Relaxed structures from a DFT study of the bcc Mo(110) / AlNi-terminated Cmmm Ni5Al3(001) junction

They can include metastable forms and reference structures, such as a clean host or a free molecule. Learned potentials proposed many of the starting structures, and made any amorphous part.

The stack (36 Al, 70 Mo and 60 Ni atoms), relaxed in r2SCAN under constraints:
166
Lattice="10.1161 0 0 -4.0557 9.6731 0 0 0 34" pbc="T T F"
Mo 6.358 0.345 6.5
Mo 8.959 1.036 6.5
Mo 1.443 1.727 6.5
Mo 4.044 2.418 6.5
Mo 6.645 3.109 6.5
Mo -0.871 3.8 6.5
Mo 1.73 4.491 6.5
Mo 4.33 5.182 6.5
Mo 6.931 5.873 6.5
Mo -0.584 6.564 6.5
Mo 2.016 7.255 6.5
Mo 4.617 7.946 6.5
Mo -2.899 8.637 6.5
Mo -0.298 9.328 6.5
Mo 0 0 8.729
Mo 2.601 0.691 8.729
Mo 5.201 1.382 8.729
Mo 7.802 2.073 8.729
Mo 0.286 2.764 8.729
Mo 2.887 3.455 8.729
Mo 5.488 4.146 8.729
Mo -2.028 4.837 8.729
Mo 0.573 5.527 8.729
Mo 3.173 6.218 8.729
Mo 5.774 6.909 8.729
Mo -1.741 7.6 8.729
Mo 0.859 8.291 8.729
Mo 3.46 8.982 8.729
Mo -0.869 3.798 10.948
Mo 6.929 5.872 10.95
Mo 6.35 0.347 10.96
Mo 8.958 1.034 10.959
Mo 1.45 1.725 10.956
Mo 4.038 2.418 10.964
Mo 6.646 3.107 10.967
Mo 1.725 4.491 10.963
Mo 4.333 5.18 10.961
Mo -0.586 6.566 10.962
Mo 2.021 7.252 10.963
Mo 4.611 7.946 10.955
Mo -2.899 8.638 10.967
Mo -0.29 9.327 10.964
Mo 2.606 0.68 13.214
Mo 5.203 1.386 13.213
Mo 7.803 2.084 13.16
Mo 0.283 2.741 13.185
Mo 2.9 3.44 13.195
Mo 5.482 4.162 13.177
Mo -2.025 4.84 13.186
Mo 0.575 5.503 13.171
Mo 3.166 6.233 13.184
Mo 5.769 6.916 13.191
Mo -1.741 7.586 13.167
Mo 0.849 8.292 13.209
Mo 3.459 8.996 13.199
Mo 6.058 9.669 13.161
Mo 6.308 0.474 15.379
Mo 8.944 1.061 15.405
Mo 1.475 1.612 15.397
Mo 4.044 2.461 15.443
Mo 6.634 3.212 15.39
Mo -0.86 3.756 15.379
Mo 1.718 4.402 15.355
Mo 4.308 5.266 15.412
Mo 6.923 5.912 15.402
Mo -0.551 6.484 15.405
Mo 2.053 7.206 15.36
Mo 4.588 8.038 15.398
Mo -2.896 8.589 15.398
Mo -0.281 9.212 15.429
Ni 9.979 0.111 17.524
Ni 7.969 2.186 17.513
Ni 0.396 5.094 17.54
Al 0.387 2.635 17.581
Al 7.965 4.679 17.58
Ni 5.468 4.851 17.614
Ni 3.428 6.984 17.619
Ni -1.675 7.179 17.565
Al 5.954 7.296 17.604
Al 3.389 9.378 17.605
Ni 4.881 0.179 17.657
Ni 2.897 2.269 17.673
Al 5.512 2.454 17.716
Al 2.913 4.641 17.707
Al 0.853 7.492 17.67
Al -1.735 9.614 17.668
Al 8.974 1.178 19.443
Ni 1.344 1.208 19.498
Al 3.898 1.198 19.539
Ni 6.479 1.162 19.504
Ni -0.885 3.618 19.465
Ni 1.625 3.621 19.494
Ni 4.192 3.587 19.534
Ni 6.739 3.59 19.485
Ni 1.887 6.033 19.489
Al 4.459 5.989 19.501
Ni 6.97 6.015 19.476
Al -0.65 6.05 19.464
Ni -2.944 8.447 19.47
Ni 2.139 8.438 19.492
Ni 4.677 8.416 19.486
Ni -0.425 8.473 19.52
Ni 9.975 0.107 21.339
Ni 7.98 2.263 21.338
Al 2.855 4.695 21.347
Al 7.931 4.682 21.347
Ni 0.369 4.946 21.336
Ni -1.662 7.112 21.346
Ni 3.403 7.109 21.338
Al 0.916 7.358 21.346
Al 5.987 7.362 21.347
Ni 4.95 0.088 21.356
Ni 2.873 2.29 21.365
Al 0.403 2.534 21.351
Al 5.504 2.515 21.352
Ni 5.465 4.925 21.36
Al -1.729 9.528 21.352
Al 3.374 9.515 21.352
Ni 1.385 1.19 23.207
Al 3.917 1.187 23.205
Ni 6.45 1.184 23.207
Al 8.977 1.187 23.213
Ni -0.887 3.607 23.209
Ni 1.636 3.612 23.202
Ni 4.171 3.606 23.203
Ni 6.707 3.6 23.203
Al -0.638 6.024 23.209
Ni 1.891 6.025 23.202
Al 4.421 6.025 23.206
Ni 6.951 6.023 23.206
Ni -2.921 8.444 23.202
Ni -0.39 8.443 23.204
Ni 2.142 8.439 23.202
Ni 4.67 8.44 23.207
Ni 4.939 0.103 25.061
Ni 9.997 0.103 25.061
Ni 2.898 2.272 25.061
Ni 7.956 2.272 25.061
Al 0.422 2.53 25.061
Al 5.48 2.53 25.061
Al 2.858 4.681 25.061
Al 7.916 4.681 25.061
Ni 0.382 4.94 25.061
Ni 5.44 4.94 25.061
Ni -1.659 7.108 25.061
Ni 3.399 7.108 25.061
Al 0.924 7.367 25.061
Al 5.982 7.367 25.061
Al -1.699 9.518 25.061
Al 3.359 9.518 25.061
Ni 1.39 1.187 26.919
Al 3.919 1.187 26.919
Ni 6.448 1.187 26.919
Al 8.977 1.187 26.919
Ni -0.889 3.606 26.919
Ni 1.64 3.606 26.919
Ni 4.169 3.606 26.919
Ni 6.698 3.606 26.919
Al -0.638 6.024 26.919
Ni 1.891 6.024 26.919
Al 4.42 6.024 26.919
Ni 6.949 6.024 26.919
Ni -2.917 8.442 26.919
Ni -0.388 8.442 26.919
Ni 2.141 8.442 26.919
Ni 4.67 8.442 26.919

The stack (36 Al, 70 Mo and 60 Ni atoms), relaxed in r2SCAN under constraints:
166
Lattice="10.1161 0 0 -4.0557 9.6731 0 0 0 34" pbc="T T F"
Mo 6.358 0.345 6.5
Mo 8.959 1.036 6.5
Mo 1.443 1.727 6.5
Mo 4.044 2.418 6.5
Mo 6.645 3.109 6.5
Mo -0.871 3.8 6.5
Mo 1.73 4.491 6.5
Mo 4.33 5.182 6.5
Mo 6.931 5.873 6.5
Mo -0.584 6.564 6.5
Mo 2.016 7.255 6.5
Mo 4.617 7.946 6.5
Mo -2.899 8.637 6.5
Mo -0.298 9.328 6.5
Mo 0 0 8.729
Mo 2.601 0.691 8.729
Mo 5.201 1.382 8.729
Mo 7.802 2.073 8.729
Mo 0.286 2.764 8.729
Mo 2.887 3.455 8.729
Mo 5.488 4.146 8.729
Mo -2.028 4.837 8.729
Mo 0.573 5.527 8.729
Mo 3.173 6.218 8.729
Mo 5.774 6.909 8.729
Mo -1.741 7.6 8.729
Mo 0.859 8.291 8.729
Mo 3.46 8.982 8.729
Mo 8.959 1.036 10.947
Mo 6.36 0.345 10.966
Mo 1.441 1.727 10.965
Mo 4.048 2.417 10.962
Mo 6.641 3.109 10.952
Mo -0.871 3.803 10.961
Mo 1.736 4.488 10.962
Mo 4.323 5.182 10.959
Mo 6.931 5.873 10.967
Mo -0.577 6.564 10.961
Mo 2.009 7.257 10.961
Mo 4.617 7.943 10.96
Mo -2.894 8.636 10.953
Mo -0.302 9.328 10.962
Mo 2.61 0.675 13.187
Mo 5.193 1.398 13.184
Mo 7.805 2.085 13.184
Mo 0.286 2.744 13.166
Mo 2.881 3.46 13.196
Mo 5.482 4.156 13.198
Mo 8.089 4.829 13.164
Mo 0.568 5.522 13.207
Mo 3.175 6.226 13.205
Mo 5.773 6.913 13.163
Mo -1.736 7.589 13.203
Mo 0.864 8.289 13.202
Mo 3.46 8.999 13.164
Mo 6.056 9.656 13.184
Mo 6.347 0.467 15.379
Mo 8.961 1.027 15.376
Mo 1.449 1.606 15.372
Mo 4.036 2.475 15.424
Mo 6.628 3.186 15.402
Mo -0.84 3.737 15.404
Mo 1.777 4.39 15.367
Mo 4.301 5.293 15.409
Mo 6.931 5.863 15.398
Mo -0.557 6.447 15.414
Mo 1.966 7.37 15.37
Mo 4.589 7.997 15.404
Mo -2.878 8.544 15.401
Mo -0.294 9.298 15.432
Ni 0.122 2.47 17.517
Ni 8.184 4.547 17.544
Ni 5.664 7.14 17.536
Ni 3.625 9.216 17.513
Al 7.692 2.029 17.577
Ni 5.198 2.273 17.647
Ni 3.182 4.395 17.639
Al 5.709 4.671 17.625
Al 0.598 4.902 17.639
Al 3.132 6.769 17.626
Al -1.983 7.006 17.638
Ni 0.55 7.269 17.645
Al -3.95 9.663 17.577
Al 2.608 2.089 17.718
Ni -1.455 9.381 17.659
Al 1.15 9.56 17.721
Al -0.91 3.438 19.449
Al 4.647 8.238 19.446
Ni 1.339 1.018 19.492
Ni 3.902 0.996 19.536
Ni 6.461 0.981 19.491
Ni 8.956 1.002 19.46
Ni 1.607 3.436 19.493
Al 4.189 3.39 19.519
Ni 6.716 3.403 19.483
Ni 1.869 5.836 19.488
Ni 4.419 5.807 19.498
Ni 6.922 5.837 19.465
Ni -0.687 5.866 19.505
Ni 2.138 8.233 19.497
Ni -2.982 8.271 19.488
Al -0.445 8.277 19.526
Al 2.575 2.091 21.347
Al 7.664 2.074 21.347
Ni 0.092 2.343 21.335
Ni 3.126 4.509 21.343
Ni 8.195 4.502 21.34
Al 0.641 4.757 21.347
Al 5.728 4.754 21.346
Al -1.994 6.919 21.347
Al 3.099 6.913 21.348
Ni 0.616 7.161 21.346
Ni 5.655 7.171 21.339
Ni 3.649 9.329 21.336
Al -3.926 9.599 21.348
Al 1.168 9.581 21.348
Ni 5.197 2.316 21.363
Ni -1.458 9.357 21.364
Ni 1.361 1.006 23.2
Ni 3.898 1 23.201
Ni 6.434 0.993 23.2
Ni 8.956 1 23.207
Al -0.91 3.419 23.209
Ni 1.618 3.42 23.202
Al 4.149 3.419 23.203
Ni 6.681 3.416 23.205
Ni -0.661 5.838 23.203
Ni 1.87 5.835 23.2
Ni 4.399 5.834 23.203
Ni 6.927 5.836 23.2
Ni -2.942 8.257 23.205
Al -0.411 8.253 23.203
Ni 2.121 8.252 23.203
Al 4.649 8.253 23.21
Al 2.586 2.075 25.059
Al 7.644 2.075 25.059
Ni 0.11 2.334 25.059
Ni 5.168 2.334 25.059
Ni 3.127 4.502 25.059
Ni 8.185 4.502 25.059
Al 0.652 4.761 25.059
Al 5.71 4.761 25.059
Al -1.971 6.912 25.059
Al 3.087 6.912 25.059
Ni 0.612 7.17 25.059
Ni 5.67 7.17 25.059
Ni -1.43 9.339 25.059
Ni 3.628 9.339 25.059
Al -3.905 9.597 25.059
Al 1.153 9.597 25.059
Ni 1.368 1 26.916
Ni 3.897 1 26.916
Ni 6.426 1 26.916
Ni 8.955 1 26.916
Al -0.91 3.418 26.916
Ni 1.619 3.418 26.916
Al 4.148 3.418 26.916
Ni 6.677 3.418 26.916
Ni -0.66 5.836 26.916
Ni 1.869 5.836 26.916
Ni 4.398 5.836 26.916
Ni 6.927 5.836 26.916
Ni -2.938 8.254 26.916
Al -0.409 8.254 26.916
Ni 2.12 8.254 26.916
Al 4.649 8.254 26.916

The stack (36 Al, 69 Mo and 60 Ni atoms), relaxed in r2SCAN under constraints:
165
Lattice="10.1161 0 0 -4.0557 9.6731 0 0 0 34" pbc="T T F"
Mo 6.358 0.345 6.5
Mo 8.959 1.036 6.5
Mo 1.443 1.727 6.5
Mo 4.044 2.418 6.5
Mo 6.645 3.109 6.5
Mo -0.871 3.8 6.5
Mo 1.73 4.491 6.5
Mo 4.33 5.182 6.5
Mo 6.931 5.873 6.5
Mo -0.584 6.564 6.5
Mo 2.016 7.255 6.5
Mo 4.617 7.946 6.5
Mo -2.899 8.637 6.5
Mo -0.298 9.328 6.5
Mo 0 0 8.729
Mo 2.601 0.691 8.729
Mo 5.201 1.382 8.729
Mo 7.802 2.073 8.729
Mo 0.286 2.764 8.729
Mo 2.887 3.455 8.729
Mo 5.488 4.146 8.729
Mo -2.028 4.837 8.729
Mo 0.573 5.527 8.729
Mo 3.173 6.218 8.729
Mo 5.774 6.909 8.729
Mo -1.741 7.6 8.729
Mo 0.859 8.291 8.729
Mo 3.46 8.982 8.729
Mo 4.324 5.188 10.945
Mo 2.012 7.264 10.947
Mo 6.357 0.348 10.963
Mo 8.974 1.03 10.952
Mo 1.438 1.729 10.974
Mo 4.036 2.422 10.961
Mo 6.652 3.11 10.951
Mo -0.874 3.798 10.958
Mo 1.724 4.499 10.97
Mo 6.932 5.871 10.954
Mo -0.58 6.564 10.961
Mo 4.621 7.948 10.964
Mo -2.881 8.632 10.976
Mo -0.305 9.334 10.961
Mo 5.778 6.889 13.149
Mo 3.463 8.987 13.148
Mo 2.602 0.7 13.219
Mo 5.202 1.394 13.152
Mo 7.813 2.051 13.186
Mo 0.297 2.758 13.203
Mo 2.884 3.481 13.171
Mo 5.481 4.134 13.165
Mo -2.008 4.83 13.179
Mo 0.562 5.551 13.195
Mo 3.165 6.24 13.178
Mo -1.724 7.583 13.243
Mo 0.846 8.3 13.204
Mo -4.044 9.653 13.214
Mo -0.886 3.807 15.346
Mo 6.355 0.361 15.389
Mo 9.02 0.91 15.378
Mo 1.428 1.82 15.424
Mo 4.015 2.53 15.376
Mo 6.657 3.038 15.356
Mo 1.657 4.652 15.38
Mo 4.345 5.217 15.371
Mo 6.932 5.742 15.355
Mo 1.986 7.354 15.377
Mo 4.606 7.875 15.377
Mo -2.839 8.451 15.415
Mo -0.353 9.477 15.379
Al -1.472 6.707 17.32
Ni 5.383 1.478 17.49
Al 5.379 3.97 17.55
Ni 7.897 4.374 17.497
Ni 0.943 6.216 17.519
Ni 5.919 6.474 17.516
Ni 3.358 9.069 17.503
Al 7.923 1.915 17.551
Ni 2.888 4.112 17.552
Al 3.425 6.574 17.568
Al 0.836 8.669 17.582
Al 5.804 8.891 17.634
Ni -1.736 9.064 17.629
Ni 0.321 1.53 17.658
Al 2.919 1.696 17.68
Al 0.332 3.894 17.68
Al 6.4 0.459 19.408
Ni 4.153 2.86 19.439
Ni 6.649 2.899 19.425
Ni -0.689 5.313 19.41
Al 1.896 5.253 19.447
Ni 4.409 5.288 19.434
Al 6.919 5.339 19.408
Ni -2.948 7.717 19.436
Ni -0.431 7.687 19.404
Ni 2.121 7.683 19.43
Ni 4.625 7.718 19.429
Al 1.331 0.448 19.503
Ni 3.903 0.423 19.467
Ni 8.885 0.481 19.467
Ni 1.615 2.847 19.495
Ni -0.959 2.892 19.456
Ni 5.402 1.532 21.295
Ni 0.3 1.556 21.319
Al 2.93 1.782 21.308
Al 7.942 1.806 21.31
Al 0.28 3.968 21.29
Al 5.36 3.951 21.298
Ni 2.892 4.193 21.313
Ni 7.914 4.22 21.285
Ni 0.842 6.372 21.28
Ni 5.897 6.375 21.295
Al -1.641 6.625 21.293
Al 3.425 6.628 21.298
Al 0.809 8.771 21.295
Al 5.841 8.782 21.293
Ni -1.661 9.02 21.309
Ni 3.358 9.045 21.292
Ni 3.885 0.447 23.156
Al 1.351 0.451 23.155
Al 6.409 0.451 23.163
Ni 8.936 0.453 23.155
Ni -0.933 2.879 23.152
Ni 1.6 2.873 23.153
Ni 4.136 2.866 23.155
Ni 6.657 2.875 23.161
Ni -0.674 5.291 23.152
Al 1.852 5.292 23.155
Ni 4.384 5.288 23.156
Al 6.912 5.292 23.16
Ni -2.952 7.708 23.154
Ni -0.419 7.702 23.152
Ni 2.106 7.705 23.156
Ni 4.634 7.709 23.151
Ni 0.332 1.537 25.011
Ni 5.39 1.537 25.011
Al 2.915 1.795 25.011
Al 7.973 1.795 25.011
Al 0.292 3.946 25.011
Al 5.35 3.946 25.011
Ni 2.875 4.205 25.011
Ni 7.933 4.205 25.011
Ni 0.833 6.373 25.011
Ni 5.891 6.373 25.011
Al -1.642 6.632 25.011
Al 3.416 6.632 25.011
Al 0.793 8.783 25.011
Al 5.851 8.783 25.011
Ni -1.682 9.041 25.011
Ni 3.376 9.041 25.011
Al 1.353 0.452 26.869
Ni 3.882 0.452 26.869
Al 6.411 0.452 26.869
Ni 8.94 0.452 26.869
Ni -0.926 2.871 26.869
Ni 1.603 2.871 26.869
Ni 4.132 2.871 26.869
Ni 6.661 2.871 26.869
Ni -0.675 5.289 26.869
Al 1.854 5.289 26.869
Ni 4.383 5.289 26.869
Al 6.912 5.289 26.869
Ni -2.953 7.707 26.869
Ni -0.424 7.707 26.869
Ni 2.105 7.707 26.869
Ni 4.634 7.707 26.869

One of the parted halves (70 Mo atoms), relaxed in r2SCAN with the first 28 atoms held:
70
Lattice="10.1161 0 0 -4.0557 9.6731 0 0 0 34" pbc="T T F"
Mo 6.358 0.345 6.5
Mo 8.959 1.036 6.5
Mo 1.443 1.727 6.5
Mo 4.044 2.418 6.5
Mo 6.645 3.109 6.5
Mo -0.871 3.8 6.5
Mo 1.73 4.491 6.5
Mo 4.33 5.182 6.5
Mo 6.931 5.873 6.5
Mo -0.584 6.564 6.5
Mo 2.016 7.255 6.5
Mo 4.617 7.946 6.5
Mo -2.899 8.637 6.5
Mo -0.298 9.328 6.5
Mo 0 0 8.729
Mo 2.601 0.691 8.729
Mo 5.201 1.382 8.729
Mo 7.802 2.073 8.729
Mo 0.286 2.764 8.729
Mo 2.887 3.455 8.729
Mo 5.488 4.146 8.729
Mo -2.028 4.837 8.729
Mo 0.573 5.527 8.729
Mo 3.173 6.218 8.729
Mo 5.774 6.909 8.729
Mo -1.741 7.6 8.729
Mo 0.859 8.291 8.729
Mo 3.46 8.982 8.729
Mo 6.358 0.345 10.959
Mo 8.959 1.037 10.958
Mo 1.444 1.727 10.958
Mo 4.044 2.418 10.958
Mo 6.644 3.109 10.959
Mo -0.871 3.8 10.958
Mo 1.73 4.491 10.959
Mo 4.331 5.182 10.959
Mo 6.931 5.873 10.959
Mo -0.584 6.564 10.958
Mo 2.016 7.255 10.958
Mo 4.617 7.946 10.958
Mo -2.899 8.636 10.959
Mo -0.298 9.328 10.959
Mo 0 0 13.201
Mo 2.6 0.691 13.201
Mo 5.201 1.382 13.201
Mo 7.802 2.073 13.201
Mo 0.286 2.764 13.202
Mo 2.887 3.455 13.201
Mo 5.488 4.146 13.201
Mo -2.028 4.837 13.201
Mo 0.573 5.528 13.201
Mo 3.173 6.218 13.201
Mo 5.774 6.909 13.202
Mo -1.741 7.601 13.201
Mo 0.859 8.291 13.202
Mo 3.46 8.983 13.201
Mo 6.359 0.347 15.318
Mo 8.958 1.035 15.319
Mo 1.443 1.728 15.318
Mo 4.044 2.418 15.318
Mo 6.645 3.11 15.319
Mo -0.87 3.801 15.318
Mo 1.731 4.492 15.319
Mo 4.329 5.181 15.318
Mo 6.93 5.873 15.318
Mo -0.585 6.564 15.319
Mo 2.016 7.255 15.318
Mo 4.618 7.946 15.318
Mo -2.897 8.638 15.319
Mo -0.298 9.327 15.318

One of the parted halves (36 Al and 60 Ni atoms), relaxed in r2SCAN with the first 32 atoms held:
96
Lattice="10.1161 0 0 -4.0557 9.6731 0 0 0 34" pbc="T T F"
Al 2.586 2.075 25.059
Al 7.644 2.075 25.059
Ni 0.11 2.334 25.059
Ni 5.168 2.334 25.059
Ni 3.127 4.502 25.059
Ni 8.185 4.502 25.059
Al 0.652 4.761 25.059
Al 5.71 4.761 25.059
Al -1.971 6.912 25.059
Al 3.087 6.912 25.059
Ni 0.612 7.17 25.059
Ni 5.67 7.17 25.059
Ni -1.43 9.339 25.059
Ni 3.628 9.339 25.059
Al -3.905 9.597 25.059
Al 1.153 9.597 25.059
Ni 1.368 1 26.916
Ni 3.897 1 26.916
Ni 6.426 1 26.916
Ni 8.955 1 26.916
Al -0.91 3.418 26.916
Ni 1.619 3.418 26.916
Al 4.148 3.418 26.916
Ni 6.677 3.418 26.916
Ni -0.66 5.836 26.916
Ni 1.869 5.836 26.916
Ni 4.398 5.836 26.916
Ni 6.927 5.836 26.916
Ni -2.938 8.254 26.916
Al -0.409 8.254 26.916
Ni 2.12 8.254 26.916
Al 4.649 8.254 26.916
Al 2.601 2.13 17.579
Al 7.66 2.13 17.577
Al 0.637 4.705 17.577
Al 5.695 4.705 17.578
Al -1.957 6.966 17.578
Al 3.102 6.966 17.578
Al -3.92 9.542 17.578
Al 1.139 9.541 17.578
Ni 0.067 2.324 17.71
Ni 5.124 2.325 17.71
Ni -1.886 4.511 17.711
Ni 3.172 4.51 17.71
Ni 0.567 7.161 17.71
Ni 5.625 7.161 17.71
Ni -1.385 9.347 17.711
Ni 3.674 9.347 17.71
Ni 1.369 0.999 19.425
Ni 6.427 0.999 19.424
Ni 1.869 5.836 19.424
Ni 6.927 5.836 19.424
Ni 3.898 0.999 19.508
Ni 8.956 0.999 19.509
Al -0.91 3.417 19.511
Ni 1.619 3.417 19.494
Al 4.148 3.417 19.512
Ni 6.677 3.418 19.494
Ni -0.659 5.835 19.508
Ni 4.398 5.836 19.508
Ni -2.937 8.254 19.494
Al -0.408 8.254 19.512
Ni 2.121 8.254 19.494
Al 4.649 8.254 19.512
Al 2.58 2.07 21.343
Al 7.638 2.07 21.343
Ni 0.118 2.331 21.348
Ni 5.176 2.33 21.348
Ni 3.12 4.505 21.348
Ni 8.178 4.504 21.347
Al 0.658 4.765 21.343
Al 5.716 4.765 21.343
Al -1.976 6.907 21.343
Al 3.082 6.907 21.343
Ni 0.62 7.167 21.348
Ni 5.677 7.167 21.348
Ni -1.436 9.341 21.348
Ni 3.621 9.341 21.348
Al -3.899 9.601 21.343
Al 1.159 9.601 21.343
Ni 1.368 0.999 23.205
Ni 3.897 1 23.204
Ni 6.426 0.999 23.205
Ni 8.955 1 23.204
Al -0.91 3.418 23.204
Ni 1.619 3.418 23.204
Al 4.148 3.418 23.204
Ni 6.677 3.418 23.204
Ni -0.659 5.836 23.204
Ni 1.869 5.836 23.205
Ni 4.398 5.836 23.204
Ni 6.928 5.836 23.205
Ni -2.938 8.254 23.204
Al -0.409 8.254 23.204
Ni 2.12 8.254 23.204
Al 4.649 8.254 23.204
